Relaxed structures: I4/mmm ZrH2(101) on P21/m HfS3(001)

7 cells of ZrH2(101) on 4 of HfS3(001), with [1-3-1] along [1-10]; the film is strained by +4.9% and +0.4% in the plane and −2.3% along its normal. The learned potential PET-MAD placed the film on the substrate, for up to three pairs of terminations. DFT then relaxed up to 6 Å on each side of the interface, with the rest of the substrate held and the rest of the film rigid, and the same atoms of each slab alone.

The interface (56 H, 24 Hf, 72 S and 28 Zr atoms), relaxed in r2SCAN+rVV10:
180
Lattice="3.5909 5.0957 0 -10.7726 5.0957 0 0 0 48" pbc="T T F"
S -9.873 4.937 6.545
S -6.282 4.937 6.545
S -2.692 4.937 6.545
S 0.899 4.937 6.545
S -2.698 1.917 6.555
S 0.893 1.917 6.555
S -6.289 7.013 6.555
S -2.698 7.013 6.555
Hf -0.899 0.877 8.104
Hf -8.081 5.973 8.104
Hf -4.49 5.973 8.104
Hf -0.899 5.973 8.104
S -4.49 3.425 9.005
S -0.899 3.425 9.005
S -8.081 8.521 9.005
S -4.49 8.521 9.005
S -9.876 5.97 9.952
S -6.285 5.97 9.952
S -2.694 5.97 9.952
S 0.897 5.97 9.952
Hf -6.284 3.423 10.849
Hf -2.693 3.424 10.849
Hf 0.898 3.424 10.849
Hf -6.284 8.519 10.849
S -4.489 2.38 12.395
S -0.898 2.38 12.395
S -8.079 4.452 12.41
S -4.489 4.452 12.41
S -0.898 4.452 12.41
S 2.693 4.452 12.41
S -8.079 7.475 12.395
S -4.489 7.475 12.395
S -6.284 3.098 15.468
S -2.693 3.098 15.468
S 0.898 3.098 15.468
S -9.875 6.12 15.452
S -6.284 6.121 15.452
S -2.693 6.121 15.452
S 0.898 6.12 15.452
S -6.284 8.193 15.468
Hf -0.898 2.054 17.013
Hf -8.079 7.149 17.013
Hf -4.489 7.149 17.013
Hf -0.898 7.149 17.013
S -8.079 4.603 17.915
S -4.489 4.603 17.915
S -0.898 4.603 17.915
S 2.693 4.603 17.915
S -2.693 2.053 18.866
S 0.898 2.053 18.866
S -6.284 7.149 18.866
S -2.693 7.149 18.866
Hf -6.284 4.602 19.768
Hf -2.693 4.602 19.768
Hf 0.898 4.602 19.768
Hf -6.284 9.698 19.768
S -0.898 0.535 21.329
S -4.489 3.558 21.313
S -0.898 3.558 21.313
S -8.079 5.631 21.329
S -4.489 5.631 21.329
S -0.898 5.631 21.329
S -8.079 8.654 21.313
S -4.489 8.654 21.313
S -2.693 2.203 24.371
S 0.898 2.203 24.371
S -6.284 4.276 24.386
S -2.693 4.276 24.386
S 0.898 4.276 24.386
S -6.284 7.299 24.371
S -2.693 7.299 24.371
S -6.284 9.372 24.386
Hf -4.489 3.232 25.932
Hf -0.898 3.232 25.932
Hf -8.079 8.328 25.932
Hf -4.489 8.328 25.932
S -0.889 0.695 26.9
S -8.102 5.775 26.864
S -4.463 5.8 26.866
S -0.884 5.773 26.902
S -6.246 3.223 27.756
S -2.725 3.221 27.764
S 0.924 3.232 27.789
S -6.316 8.354 27.787
Hf -6.274 5.825 28.689
Hf -9.872 5.764 28.771
Hf -2.702 5.802 28.753
Hf 0.915 5.768 28.771
S -0.896 2.166 30.108
S -0.958 4.332 30.063
S -7.989 4.391 30.052
S -4.547 4.617 30.075
S -8.08 6.977 30.161
S -4.431 7.256 30.156
S 2.592 4.729 30.518
S -0.685 6.829 30.578
H -2.725 3.452 32.066
H 0.386 4.776 32.266
H -5.423 5.572 32.344
Zr -7.446 5.675 32.339
H -2.374 7.024 32.254
Zr -2.104 1.422 32.365
H -4.93 9.024 32.372
H -0.138 1.206 32.465
Zr -4.702 3.642 32.513
Zr -1.552 5.108 32.535
H -7.82 7.74 32.484
Zr 1.045 2.824 32.803
Zr -4.225 7.185 32.842
Zr -6.783 9.439 32.82
H -1.003 3.146 33.229
H -6.66 3.837 33.246
H -3.547 5.249 33.268
H -9.188 6.006 33.341
H -0.427 6.798 33.288
H 2.04 4.657 33.356
H -6.179 7.478 33.358
H -2.26 1.445 34.601
H -4.824 3.633 34.65
H -7.384 5.781 34.645
H -1.731 5.071 34.657
H 0.812 2.886 34.776
H -6.886 9.459 34.824
H -4.32 7.229 34.853
Zr -1.145 3.133 35.348
Zr -0.609 6.78 35.331
Zr -6.762 3.862 35.373
Zr 1.923 4.626 35.391
Zr -3.656 5.287 35.386
Zr -9.286 6.044 35.422
Zr -6.273 7.476 35.409
H -0.541 1.221 35.997
H -3.113 3.361 35.991
H -0.062 4.851 35.998
H -5.656 5.548 35.993
H -2.584 7.019 36.019
H -8.249 7.781 36.021
H -5.154 9.187 36.016
H -1.386 3.159 37.425
H -7.029 3.887 37.425
H 1.692 4.615 37.425
H -3.951 5.343 37.425
H -9.594 6.071 37.425
H -0.873 6.799 37.425
H -6.516 7.527 37.425
Zr -0.788 1.221 38.051
Zr -3.353 3.405 38.051
Zr -0.276 4.861 38.051
Zr -5.918 5.589 38.051
Zr -2.84 7.045 38.051
Zr -8.483 7.773 38.051
Zr -5.405 9.229 38.051
H -2.767 1.472 38.75
H 0.311 2.928 38.75
H -5.331 3.656 38.75
H -2.254 5.112 38.75
H -7.896 5.84 38.75
H -4.819 7.295 38.75
H -7.383 9.479 38.75
H -1.019 1.246 40.173
H -3.584 3.43 40.173
H -0.506 4.886 40.173
H -6.149 5.614 40.173
H -3.071 7.069 40.173
H -8.714 7.797 40.173
H -5.636 9.253 40.173
Zr -3.005 1.492 40.752
Zr 0.073 2.948 40.752
Zr -5.57 3.676 40.752
Zr -2.492 5.132 40.752
Zr -8.135 5.86 40.752
Zr -5.057 7.316 40.752
Zr -7.622 9.5 40.752
H -1.832 3.2 41.569
H -7.475 3.928 41.569
H 1.246 4.656 41.569
H -4.397 5.383 41.569
H -10.04 6.111 41.569
H -1.319 6.839 41.569
H -6.962 7.567 41.569

The strained slab of I4/mmm ZrH2(101) alone (56 H and 28 Zr atoms), relaxed in r2SCAN+rVV10:
84
Lattice="3.5909 5.0957 0 -10.7726 5.0957 0 0 0 23.04" pbc="T T F"
H 0.288 1.188 6.687
H -2.277 3.372 6.687
H -7.92 4.1 6.687
H 0.801 4.828 6.686
H -4.842 5.556 6.687
H -1.764 7.012 6.687
H -7.407 7.74 6.687
Zr -1.625 1.431 7.51
Zr 1.453 2.887 7.51
Zr -4.19 3.615 7.51
Zr -1.112 5.071 7.51
Zr -6.755 5.799 7.51
Zr -3.677 7.255 7.51
Zr -6.242 9.439 7.51
H -0.543 3.135 8.063
H -6.186 3.863 8.063
H 2.535 4.591 8.063
H -3.108 5.319 8.063
H -8.751 6.047 8.063
H -0.03 6.775 8.063
H -5.673 7.503 8.063
H -1.914 1.439 9.501
H 1.164 2.895 9.501
H -4.479 3.623 9.501
H -1.401 5.079 9.501
H -7.044 5.807 9.501
H -3.966 7.263 9.501
H -6.531 9.447 9.501
Zr -0.835 3.143 10.175
Zr -6.478 3.871 10.175
Zr 2.242 4.599 10.175
Zr -3.4 5.327 10.175
Zr -9.043 6.055 10.175
Zr -0.322 6.783 10.175
Zr -5.965 7.511 10.175
H -0.249 1.204 10.803
H -2.814 3.388 10.803
H -8.457 4.116 10.803
H 0.264 4.844 10.803
H -5.379 5.572 10.803
H -2.301 7.028 10.803
H -7.944 7.756 10.803
H -1.137 3.147 12.214
H -6.78 3.875 12.214
H 1.941 4.603 12.214
H -3.702 5.331 12.214
H -9.345 6.059 12.214
H -0.624 6.787 12.214
H -6.267 7.514 12.214
Zr -0.539 1.209 12.839
Zr -3.104 3.393 12.839
Zr -0.027 4.849 12.839
Zr -5.669 5.577 12.839
Zr -2.591 7.033 12.839
Zr -8.234 7.761 12.839
Zr -5.156 9.216 12.839
H -2.518 1.459 13.539
H 0.56 2.915 13.539
H -5.082 3.643 13.539
H -2.005 5.099 13.539
H -7.647 5.827 13.539
H -4.57 7.283 13.539
H -7.135 9.467 13.539
H -0.77 1.233 14.962
H -3.335 3.417 14.962
H -0.257 4.873 14.962
H -5.9 5.601 14.962
H -2.822 7.057 14.962
H -8.465 7.785 14.962
H -5.387 9.241 14.962
Zr -2.756 1.48 15.54
Zr 0.322 2.936 15.54
Zr -5.321 3.663 15.54
Zr -2.243 5.119 15.54
Zr -7.886 5.847 15.54
Zr -4.808 7.303 15.54
Zr -7.373 9.487 15.54
H -1.583 3.187 16.357
H -7.226 3.915 16.357
H 1.495 4.643 16.357
H -4.148 5.371 16.357
H -9.791 6.099 16.357
H -1.07 6.827 16.357
H -6.713 7.555 16.357
